Relaxed structures from a DFT study of these cases:
- an O vacancy with added N near the interface of amorphous Al2O3 on amorphous In3GaZn2O8
- an O vacancy near the interface of amorphous Al2O3 on amorphous In3GaZn2O8

They can include metastable forms and reference structures, such as a clean host or a free molecule. Learned potentials proposed many of the starting structures, and made any amorphous part.

A periodic cell (Al52Ga10In30NO157Zn20, charge +1), relaxed in r2SCAN:
270
Lattice="11 0 0 0 11 0 0 0 26.1985" pbc="T T T"
O 0.33 10.071 0.22
O 7.534 9.474 0.265
In 8.239 3.512 0.41
O 5.539 7.156 0.629
In 2.553 3.744 0.653
Zn 6.92 0.237 0.813
Zn 3.596 0.338 0.782
O 9.223 5.178 1.021
Ga 5.732 5.27 1.058
In 3.463 7.447 1.109
In 9.393 9.108 1.095
O 5.979 3.198 1.164
O 1.313 7.733 1.173
O 3.854 5.212 1.429
In 0.087 6.03 1.433
Zn 0.048 2.424 1.632
O 9.182 2.233 1.723
O 3.281 9.668 1.741
O 3.305 2.037 1.925
Zn 1.346 9.715 1.958
O 1.045 3.971 2.287
O 5.85 0.11 2.445
O 9.448 7.489 2.428
O 0.872 0.79 2.562
O 8.862 10.517 2.589
Zn 8.458 5.726 2.724
In 5.343 2.125 2.807
O 6.525 5.629 2.776
O 3.945 7.254 3.17
Zn 4.137 5.184 3.425
Ga 10.342 0.096 3.505
Ga 2.346 1.535 3.472
Zn 8.882 2.73 3.544
O 0.577 6.506 3.636
O 0.254 9.438 3.639
In 4.302 9.448 3.565
O 7.176 1.965 3.949
O 9.451 4.506 4.024
Ga 10.206 7.736 4.133
In 7.275 10.688 4.144
O 4.722 3.526 4.229
O 6.167 8.907 4.214
O 3.53 0.347 4.283
In 0.66 4.428 4.329
Zn 2.323 7.118 4.289
O 10.073 1.503 4.615
In 6.425 6.875 4.595
O 2.668 5.291 4.844
O 1.793 2.572 4.897
O 8.554 7.12 5.035
O 2.982 8.697 5.229
Zn 1.218 9.483 5.353
In 6.34 2.854 5.646
O 8.846 10.149 5.584
O 6.861 4.973 5.718
O 10.872 8.102 5.916
Zn 4.296 0.476 6.045
O 6.324 0.467 5.96
In 8.972 4.999 6.063
In 3.187 3.879 6.178
O 0.119 4.808 6.332
O 5.207 6.935 6.325
In 9.201 1.025 6.47
Zn 1.223 1.559 6.507
O 4.526 2.352 6.615
O 8.189 2.93 6.747
In 8.891 8.403 6.853
O 1.308 10.627 6.853
Zn 0.415 6.55 7.053
In 3.9 8.246 7.134
Zn 5.881 5.457 7.357
O 10.692 1.798 7.604
O 4.3 10.289 7.636
O 2.151 2.845 7.735
O 9.395 6.434 7.66
O 1.822 7.727 7.872
O 7.186 8.735 8.024
In 6.436 10.743 7.966
O 4.218 4.706 8.136
Ga 0.979 9.442 8.188
O 8.369 0.515 8.356
In 4.028 2.529 8.693
In 7.815 2.746 8.839
O 10.221 9.169 8.796
O 5.98 1.677 8.858
O 6.901 4.781 8.945
In 0.454 2.98 9.08
Zn 8.691 5.593 9.249
O 4.342 8.034 9.306
O 9.538 3.844 9.666
Zn 2.393 7.445 9.806
O 1.814 9.643 9.838
In 3.942 10.107 9.876
O 3.214 1.071 10.049
In 6.605 8.207 9.957
In 9.31 0.033 10.11
In 4.963 5.095 10.135
O 6.055 10.247 10.196
Ga 10.245 8.038 10.326
O 8.58 7.21 10.4
O 10.815 1.39 10.478
O 1.914 3.56 10.484
O 0.62 6.865 10.561
Zn 1.402 0.351 10.691
O 4.711 3.142 10.655
O 8.008 1.653 10.836
Zn 6.042 1.529 10.883
O 3.279 6.193 11.137
O 6.08 6.514 11.143
Ga 3.15 2.42 11.543
O 9.934 9.504 11.516
In 9.376 2.935 11.728
In 1.488 5.215 11.696
O 3.715 9.484 12.038
Zn 7.921 6.383 12.094
In 4.546 7.491 12.283
O 2.02 1.089 12.376
O 10.9 4.108 12.435
O 8.029 4.508 12.486
O 5.194 1.252 12.614
O 6.278 8.633 12.611
Zn 5.505 10.399 12.816
O 3.241 3.601 12.988
Ga 9.934 8.932 13.293
O 9.926 1.538 13.373
N 4.673 4.018 13.448
O 8.7 7.537 13.488
O 0.653 8.289 13.649
In 2.405 9.51 13.611
Ga 0.77 1.381 13.667
Ga 5.533 2.416 14.039
O 3.472 7.366 14.042
O 1.274 5.568 14.063
Al 0.108 4.241 14.159
Al 7.911 4.299 14.205
Zn 3.553 5.336 14.241
O 7.391 2.648 14.474
In 7.138 8.537 14.536
O 6.334 10.446 14.637
O 1.181 10.871 14.617
O 0.973 2.852 14.733
O 9.37 9.916 14.788
O 9.55 4.672 14.899
Al 0.822 7.053 14.915
In 8.948 1.173 15.189
O 7.239 5.634 15.248
O 3.04 9.385 15.643
O 5.112 1.651 15.79
O 10.263 7.258 15.773
Al 8.928 6.088 15.937
O 5.636 7.691 15.913
Al 3.643 7.675 15.954
O 4.017 5.829 16.11
Al 6.025 0.152 16.192
O 1.907 6.925 16.259
Al 9.793 8.949 16.26
Al 1.791 10.51 16.292
O 2.899 3.557 16.43
Al 5.767 5.855 16.387
Al 1.213 2.678 16.524
O 10.302 2.126 16.615
O 8.126 8.323 16.581
O 7.715 0.455 16.742
Al 2.333 5.215 16.787
O 1.985 1.14 16.882
Al 4.462 2.896 16.921
O 0.567 4.351 17.044
O 0.266 9.702 16.958
O 5.739 4.16 17.14
O 5.466 9.892 17.33
Al 9.768 3.608 17.442
O 8.832 5.16 17.437
Al 6.535 8.308 17.451
O 8.024 2.889 17.866
O 6.594 6.418 17.941
O 3.835 7.821 17.892
Al 7.236 4.451 18.093
O 2.572 10.267 18.191
Al 7.873 1.23 18.341
O 4.199 2.017 18.42
Al 4.1 9.471 18.372
O 2.475 5.36 18.526
Al 2.508 1.157 18.707
Al 0.801 9.639 18.699
O 1.383 2.605 18.809
Al 2.689 7.021 18.988
Al 1.053 4.406 19.144
O 6.443 0.607 19.177
O 10.16 3.52 19.225
O 1.295 8.031 19.203
O 6.791 8.588 19.207
O 9.304 0.889 19.343
O 10.118 9.117 19.297
O 10.964 5.785 19.462
O 0.772 0.234 19.571
Al 10.853 1.872 19.563
Al 7.166 6.846 19.675
O 7.465 4.781 19.849
Al 10.617 7.47 19.941
Al 5.05 1.578 19.959
Al 9.376 5.074 20.011
O 8.867 6.851 20.064
O 4.508 9.411 20.153
Al 6.352 10.027 20.305
Al 9.445 10.38 20.281
O 3.325 0.921 20.392
O 3.397 6.829 20.584
O 1.781 4.348 20.932
O 5.89 6.433 20.858
O 5.883 2.877 20.954
O 7.939 10.245 21.086
O 0.402 1.929 21.294
Al 6.093 4.679 21.32
Al 4.792 7.803 21.326
O 5.535 0.412 21.398
Al 0.921 0.217 21.49
Al 3.764 10.534 21.496
O 2.051 9.858 21.559
O 9.798 4.659 21.67
Al 2.903 5.531 21.664
O 0.114 7.451 21.651
O 10.378 10.432 21.756
O 6.141 8.819 21.968
Al 1.331 3.119 22.118
O 4.324 4.602 22.207
Al 6.466 1.725 22.3
Al 1.669 8.184 22.41
Al 0.079 5.78 22.564
O 3.592 8.309 22.607
O 8.132 2.301 22.698
Al 7.525 9.594 22.674
O 7.142 4.875 22.828
O 1.857 6.334 22.834
O 2.732 2.432 23.013
Al 8.77 4.093 22.998
O 3.951 10.941 23.31
O 0.985 0.443 23.449
O 0.61 4.072 23.363
Al 4.107 3.426 23.522
O 8.94 8.908 23.49
Al 10.409 10.009 23.452
O 7.003 0.096 23.59
O 5.554 2.414 23.691
O 9.791 5.899 23.811
Al 2.62 0.883 23.901
O 0.71 8.827 23.879
O 4.957 6.442 24.08
Al 6.505 5.767 24.244
Al 4.097 7.911 24.23
Al 8.487 1.483 24.266
Al 9.2 7.389 24.445
Al 5.378 10.806 24.363
O 9.796 0.326 24.586
O 9.301 3.363 24.615
O 5.342 9.102 24.833
O 7.504 7.118 24.858
Al 0.026 3.866 24.989
O 3.974 3.397 25.306
Al 0.497 0.615 25.378
O 2.772 8.044 25.363
O 2.317 0.631 25.577
Al 5.655 2.599 25.599
O 6.553 4.6 25.577
Al 0.979 8.412 25.64
O 7.424 1.785 25.668
O 5.156 0.773 25.84
O 10.223 7.775 25.822
Al 6.505 8.216 25.845
O 0.425 2.341 25.873
O 0.991 4.961 25.99

A periodic cell (Al52Ga10In30NO157Zn20, charge +1, net moment 2 μB), relaxed in r2SCAN:
270
Lattice="11 0 0 0 11 0 0 0 26.1985" pbc="T T T"
O 7.531 9.472 0.245
O 0.325 10.065 0.191
In 8.207 3.515 0.42
In 2.54 3.765 0.649
O 5.52 7.149 0.58
Zn 6.938 0.243 0.815
Zn 3.572 0.362 0.773
O 9.215 5.186 0.981
Ga 5.719 5.271 1.043
In 3.455 7.465 1.095
O 1.31 7.732 1.146
In 9.388 9.111 1.097
O 5.962 3.194 1.156
O 3.845 5.229 1.413
In 0.088 6.021 1.432
Zn 0.04 2.428 1.636
O 9.171 2.247 1.713
O 3.271 9.688 1.722
O 3.295 2.061 1.896
Zn 1.335 9.722 1.944
O 1.022 3.999 2.268
O 5.864 0.128 2.428
O 9.46 7.485 2.411
O 0.868 0.791 2.555
O 8.868 10.54 2.563
O 6.526 5.65 2.743
Zn 8.46 5.735 2.699
In 5.322 2.131 2.819
O 3.971 7.287 3.143
Ga 2.348 1.542 3.445
Zn 4.16 5.231 3.41
Ga 10.33 0.098 3.535
Zn 8.894 2.771 3.534
In 4.326 9.495 3.535
O 0.603 6.529 3.62
O 0.255 9.445 3.615
O 7.178 2.008 3.924
O 9.468 4.55 4.014
Ga 10.224 7.747 4.117
In 7.294 10.733 4.138
O 3.634 0.443 4.245
O 4.731 3.568 4.226
O 6.189 8.957 4.198
In 0.675 4.462 4.336
Zn 2.354 7.154 4.284
O 10.08 1.552 4.591
In 6.444 6.926 4.569
O 1.81 2.603 4.847
O 2.679 5.324 4.82
O 8.57 7.17 5.021
O 3.022 8.755 5.185
Zn 1.234 9.485 5.335
O 8.923 10.206 5.52
In 6.393 2.917 5.634
O 6.881 5.032 5.684
O 10.899 8.123 5.892
O 6.429 0.54 5.994
Zn 4.373 0.551 6.035
In 3.253 3.876 6.096
In 8.993 5.076 6.055
O 5.234 7.01 6.303
In 9.178 1.086 6.45
Zn 1.273 1.555 6.441
O 0.135 4.845 6.357
O 4.613 2.408 6.643
O 8.235 3.021 6.754
In 8.924 8.479 6.828
O 1.422 10.652 6.802
Zn 0.454 6.609 7.066
In 3.95 8.352 7.111
Zn 5.904 5.527 7.318
O 10.747 1.728 7.557
O 2.188 2.868 7.638
O 9.427 6.519 7.646
O 4.359 10.392 7.633
O 1.865 7.837 7.847
O 7.248 8.85 8.024
In 6.468 10.855 8.032
O 4.238 4.76 8.106
Ga 1.02 9.555 8.188
O 8.384 0.65 8.382
In 4.019 2.644 8.72
O 10.255 9.282 8.781
In 7.834 2.834 8.851
In 0.44 3.078 8.897
O 6.921 4.878 8.922
O 5.97 1.808 8.964
Zn 8.719 5.678 9.222
O 4.437 8.153 9.279
O 9.588 3.938 9.628
Zn 2.45 7.617 9.759
O 1.873 9.784 9.83
In 6.668 8.276 9.947
In 4.004 10.241 9.873
In 4.978 5.258 10.042
In 9.327 0.123 10.148
O 3.283 1.211 10.084
O 1.901 3.675 10.271
Ga 10.256 8.131 10.286
O 6.111 10.312 10.267
O 8.62 7.256 10.416
O 10.849 1.513 10.451
O 0.664 6.997 10.49
Zn 1.486 0.537 10.668
O 4.684 3.356 10.82
O 8.05 1.78 10.867
Zn 6.063 1.806 10.967
O 3.332 6.364 11.029
O 6.143 6.556 11.183
In 1.512 5.324 11.473
O 10.006 9.54 11.546
Ga 3.038 2.757 11.575
In 9.549 2.986 11.68
O 3.777 9.603 12.047
Zn 7.976 6.348 12.093
In 4.601 7.603 12.233
O 2.089 1.331 12.373
O 10.942 4.346 12.451
O 8.108 4.454 12.527
O 5.382 1.401 12.74
O 6.322 8.698 12.677
Zn 5.612 10.493 12.748
O 2.725 4.145 12.826
O 10.009 1.483 13.328
Ga 9.982 8.854 13.271
O 8.727 7.501 13.504
In 2.452 9.421 13.59
Ga 0.832 1.359 13.669
O 0.679 8.185 13.727
Zn 3.658 5.227 14.025
O 3.495 7.355 13.986
Al 0.283 4.235 14.138
Ga 5.902 2.274 14.237
Al 8.121 4.189 14.23
N 5.511 4.265 14.223
O 7.706 2.531 14.639
In 7.234 8.59 14.562
O 6.458 10.551 14.622
O 1.247 10.821 14.566
O 0.894 2.771 14.829
O 1.308 5.482 14.79
O 9.454 9.819 14.809
O 9.678 4.653 14.92
O 6.535 5 14.869
Al 0.89 7.152 15.126
In 9.073 0.969 15.172
O 3.146 9.413 15.612
O 5.182 1.651 15.888
O 5.702 7.569 15.877
Al 3.708 7.684 15.898
O 3.942 5.784 15.952
O 10.354 7.171 16.075
Al 6.082 0.104 16.222
Al 1.827 10.465 16.263
Al 5.623 5.785 16.438
O 2.01 7.156 16.441
Al 9.772 8.879 16.354
O 2.805 3.509 16.466
Al 10.06 5.478 16.467
Al 1.12 2.639 16.629
Al 2.275 5.245 16.564
O 8.072 8.533 16.634
O 10.232 2.032 16.73
O 7.754 0.393 16.793
O 1.934 1.084 16.903
O 0.287 9.674 16.939
Al 4.346 2.837 16.993
O 0.445 4.465 17.048
O 5.561 4.145 17.259
O 5.469 9.822 17.276
O 8.718 4.822 17.379
Al 6.529 8.251 17.441
Al 9.332 3.166 17.671
O 6.625 6.314 17.901
O 3.992 7.754 17.891
O 7.673 2.705 18.075
Al 7.072 4.393 18.163
O 2.588 10.187 18.186
Al 7.738 1.013 18.436
O 2.455 5.331 18.377
Al 4.138 9.423 18.366
O 4.105 1.935 18.476
Al 2.431 1.07 18.728
O 1.271 2.604 18.716
Al 0.816 9.576 18.677
Al 2.708 6.981 18.863
Al 1.089 4.41 19.078
O 6.295 0.428 19.205
O 1.282 7.948 19.16
O 6.734 8.498 19.213
O 9.968 3.374 19.3
O 10.122 9.057 19.274
O 9.251 0.785 19.352
O 10.88 5.691 19.355
O 0.776 0.209 19.521
Al 10.801 1.803 19.583
Al 7.136 6.781 19.677
O 7.419 4.741 19.881
Al 10.608 7.395 19.898
Al 4.963 1.488 20.017
Al 9.324 4.995 20.026
O 8.848 6.786 20.013
O 4.469 9.348 20.161
Al 9.414 10.277 20.289
O 3.234 0.848 20.45
Al 6.293 9.917 20.357
O 3.365 6.774 20.509
O 5.848 6.368 20.843
O 1.76 4.311 20.865
O 5.843 2.801 20.954
O 7.904 10.171 21.086
O 0.408 1.889 21.271
Al 6.041 4.617 21.333
Al 4.752 7.735 21.295
O 5.475 0.343 21.438
Al 0.927 0.177 21.482
O 1.992 9.77 21.516
Al 3.711 10.427 21.532
Al 2.878 5.499 21.611
O 0.087 7.372 21.604
O 9.773 4.637 21.678
O 10.369 10.402 21.733
O 6.119 8.749 21.953
Al 1.319 3.098 22.092
O 4.285 4.558 22.174
Al 6.435 1.655 22.323
Al 1.63 8.133 22.382
Al 0.056 5.746 22.573
O 3.569 8.29 22.566
O 8.103 2.267 22.684
Al 7.484 9.552 22.693
O 7.111 4.842 22.819
O 1.845 6.295 22.795
O 2.711 2.418 22.997
Al 8.726 4.049 22.982
O 0.596 4.047 23.337
O 3.894 10.888 23.33
O 0.979 0.401 23.416
Al 10.398 9.995 23.44
Al 4.082 3.41 23.52
O 8.926 8.893 23.48
O 6.956 0.069 23.571
O 5.524 2.391 23.686
O 9.789 5.885 23.823
O 0.678 8.779 23.845
Al 2.593 0.878 23.897
O 4.937 6.423 24.009
Al 6.483 5.759 24.23
Al 4.086 7.895 24.2
Al 8.502 1.509 24.274
Al 9.19 7.377 24.448
Al 5.343 10.791 24.368
O 9.788 0.322 24.562
O 9.278 3.343 24.588
O 7.485 7.112 24.829
O 5.339 9.079 24.799
Al 0.002 3.868 24.975
O 3.955 3.397 25.296
O 2.762 8.043 25.329
Al 0.472 0.616 25.385
O 2.286 0.661 25.571
Al 5.633 2.588 25.599
O 6.532 4.593 25.559
Al 0.967 8.401 25.621
O 7.41 1.779 25.656
O 5.134 0.766 25.831
O 10.208 7.781 25.815
Al 6.503 8.215 25.83
O 0.375 2.34 25.859
O 0.981 4.963 25.958

A periodic cell (Al52Ga10In30NO157Zn20, charge -1), relaxed in r2SCAN:
270
Lattice="11 0 0 0 11 0 0 0 26.1985" pbc="T T T"
O 7.538 9.453 0.25
O 0.379 10.136 0.202
In 8.303 3.512 0.308
In 2.539 3.752 0.6
O 5.579 7.125 0.62
Zn 6.907 0.204 0.838
Zn 3.574 0.369 0.772
O 9.267 5.188 0.988
O 5.961 3.173 1.146
Ga 5.74 5.232 1.051
In 3.499 7.457 1.1
In 9.399 9.149 1.115
O 1.349 7.778 1.181
O 3.857 5.213 1.408
In 0.117 6.069 1.437
Zn 0.038 2.484 1.585
O 9.171 2.269 1.702
O 3.285 9.701 1.733
O 3.289 2.063 1.905
Zn 1.347 9.755 1.959
O 1.041 4.013 2.273
O 9.431 7.509 2.43
O 5.838 0.116 2.456
O 0.854 0.839 2.547
O 8.838 10.562 2.571
Zn 8.464 5.728 2.679
In 5.323 2.131 2.803
O 6.537 5.62 2.757
O 3.948 7.277 3.164
Zn 4.106 5.194 3.404
Ga 10.326 0.143 3.488
Ga 2.331 1.58 3.459
Zn 8.849 2.765 3.517
O 0.57 6.546 3.627
O 0.23 9.481 3.624
In 4.289 9.488 3.568
O 7.152 1.988 3.946
O 9.433 4.535 4.015
Ga 10.177 7.755 4.139
O 4.703 3.544 4.204
O 6.157 8.934 4.198
In 7.261 10.717 4.171
O 3.542 0.408 4.268
In 0.64 4.46 4.318
Zn 2.321 7.15 4.295
O 10.02 1.536 4.595
In 6.413 6.898 4.568
O 2.655 5.315 4.821
O 1.765 2.608 4.876
O 8.53 7.159 5.038
O 2.956 8.748 5.217
Zn 1.179 9.51 5.362
In 6.312 2.909 5.632
O 8.832 10.181 5.587
O 6.838 5.023 5.688
O 10.842 8.131 5.904
Zn 4.293 0.535 6.049
O 6.326 0.507 5.987
In 8.951 5.025 6.066
In 3.147 3.921 6.191
O 0.106 4.874 6.308
O 5.161 6.976 6.282
In 9.149 1.071 6.467
Zn 1.195 1.598 6.503
O 4.519 2.407 6.615
O 8.13 2.982 6.747
In 8.864 8.439 6.879
O 1.212 10.673 6.851
Zn 0.385 6.599 7.074
In 3.893 8.303 7.144
Zn 5.857 5.521 7.331
O 10.628 1.984 7.488
O 4.275 10.35 7.622
O 2.124 2.858 7.706
O 9.363 6.453 7.659
O 1.796 7.785 7.862
O 7.16 8.774 8.043
In 6.41 10.793 8.015
O 4.165 4.754 8.079
Ga 0.942 9.492 8.206
O 8.345 0.583 8.369
In 3.986 2.584 8.704
O 10.182 9.182 8.77
O 5.93 1.752 8.929
In 7.766 2.8 8.858
O 6.826 4.844 8.912
In 0.363 3.05 9.058
Zn 8.632 5.627 9.259
O 4.35 8.097 9.272
O 9.444 3.876 9.673
Zn 2.316 7.528 9.815
O 1.802 9.681 9.84
In 3.935 10.17 9.907
O 3.196 1.135 10.005
In 6.569 8.244 10.008
In 4.836 5.217 10.065
In 9.247 0.091 10.157
O 6.057 10.293 10.187
O 1.821 3.768 10.326
Ga 10.174 8.087 10.333
O 10.816 1.388 10.362
O 8.52 7.242 10.392
O 0.543 6.928 10.576
Zn 1.425 0.432 10.675
O 4.607 3.269 10.731
O 7.949 1.689 10.859
Zn 5.954 1.669 10.966
O 3.216 6.319 11.068
O 6.032 6.508 11.15
Ga 2.939 2.721 11.505
O 9.883 9.561 11.497
In 9.272 2.921 11.845
In 1.402 5.327 11.799
O 3.747 9.585 12.026
Zn 7.917 6.394 12.114
O 2.059 1.269 12.312
In 4.502 7.513 12.296
O 10.876 3.982 12.414
O 8.032 4.544 12.531
O 6.267 8.627 12.588
O 5.348 1.32 12.758
O 2.754 4.015 12.806
Zn 5.54 10.42 12.869
O 10.017 1.381 13.29
Ga 9.923 9.022 13.296
O 8.713 7.622 13.422
Ga 0.831 1.434 13.631
O 0.625 8.4 13.695
In 2.468 9.479 13.656
O 0.919 5.688 13.992
O 3.391 7.535 13.989
Al 0.003 4.224 14.139
Zn 3.849 4.555 14.14
Ga 5.837 2.31 14.244
Al 7.642 4.285 14.236
O 7.709 2.469 14.421
N 5.697 4.197 14.396
In 7.1 8.392 14.564
O 1.319 10.945 14.592
O 6.338 10.338 14.682
O 0.912 2.865 14.774
O 9.428 9.961 14.825
Al 0.757 7.117 14.925
O 9.49 4.507 15.001
In 9.107 1.11 15.206
O 7.425 5.812 15.301
O 3.045 9.356 15.735
O 3.901 5.722 15.844
O 10.211 7.287 15.826
O 5.245 1.565 15.919
Al 5.69 5.503 15.872
O 5.591 7.506 15.878
Al 3.627 7.584 15.865
Al 9.048 5.964 15.983
O 1.869 6.901 16.244
Al 6.131 0.028 16.258
Al 9.726 8.972 16.299
Al 1.794 10.493 16.282
O 2.933 3.474 16.386
Al 1.209 2.635 16.545
O 8.046 8.463 16.604
O 10.348 2.056 16.728
Al 2.345 5.175 16.682
O 7.797 0.427 16.779
O 1.997 1.102 16.912
Al 4.512 2.865 16.948
O 0.259 9.705 16.961
O 0.594 4.31 17.083
O 5.697 4.202 17.214
O 5.492 9.781 17.347
Al 9.738 3.569 17.449
O 8.917 5.17 17.547
Al 6.5 8.12 17.457
O 7.987 2.937 17.856
O 3.854 7.738 17.857
Al 7.216 4.58 18.109
O 6.711 6.396 18.071
O 2.581 10.235 18.248
Al 7.88 1.264 18.332
Al 4.093 9.393 18.325
O 4.183 2.005 18.445
O 2.506 5.31 18.447
Al 2.52 1.121 18.711
Al 0.817 9.604 18.69
O 1.401 2.565 18.825
Al 2.701 6.962 18.934
Al 1.075 4.378 19.074
O 6.447 0.608 19.175
O 10.167 3.492 19.246
O 1.313 7.989 19.194
O 6.809 8.58 19.234
O 10.138 9.087 19.316
O 9.29 0.894 19.371
Al 10.86 1.851 19.548
O 0.007 5.746 19.52
O 0.753 0.199 19.581
Al 7.223 6.882 19.727
Al 5.04 1.547 19.946
O 7.507 4.714 19.918
Al 9.397 5.041 20.03
Al 10.651 7.44 19.957
O 8.914 6.827 20.141
O 4.519 9.38 20.141
Al 6.371 10.014 20.268
Al 9.459 10.369 20.273
O 3.327 0.887 20.415
O 3.442 6.792 20.529
O 5.869 2.849 20.943
O 1.841 4.314 20.889
O 5.94 6.421 20.899
O 7.951 10.221 21.09
O 0.415 1.912 21.295
Al 6.135 4.662 21.281
Al 4.816 7.786 21.28
O 5.543 0.373 21.407
Al 0.929 0.199 21.467
Al 3.771 10.482 21.491
Al 2.951 5.501 21.612
O 2.054 9.835 21.574
O 9.778 4.666 21.743
O 0.15 7.437 21.667
O 10.384 10.421 21.763
O 6.152 8.785 21.983
Al 1.384 3.099 22.078
O 4.362 4.582 22.194
Al 6.422 1.714 22.25
Al 1.702 8.159 22.408
Al 0.156 5.763 22.564
O 3.627 8.287 22.584
O 8.117 2.153 22.69
Al 7.561 9.512 22.652
O 7.157 4.782 22.822
O 1.937 6.322 22.793
Al 8.715 3.88 22.91
O 2.778 2.394 22.971
O 0.708 4.07 23.325
O 3.951 10.896 23.324
O 0.987 0.427 23.463
Al 4.13 3.406 23.499
O 8.992 8.867 23.481
Al 10.461 9.993 23.454
O 7.029 10.981 23.642
O 5.568 2.367 23.681
Al 2.629 0.874 23.886
O 0.751 8.81 23.887
O 10.138 5.96 24
O 5.011 6.408 24.094
Al 8.344 1.222 24.233
Al 6.556 5.719 24.226
Al 4.122 7.862 24.207
Al 5.373 10.742 24.373
Al 9.299 7.381 24.477
O 9.791 0.29 24.586
O 9.289 3.499 24.557
O 7.581 7.065 24.832
O 5.362 9.044 24.831
Al 10.98 4.1 24.91
O 3.998 3.394 25.28
Al 0.486 0.71 25.359
O 2.808 8.04 25.355
O 2.315 0.757 25.574
Al 5.661 2.572 25.598
O 6.579 4.569 25.573
O 7.431 1.751 25.654
Al 1.015 8.452 25.653
O 5.161 0.737 25.834
O 0.372 2.459 25.819
Al 6.549 8.162 25.817
O 10.244 7.855 25.878
O 1.049 5.043 25.984
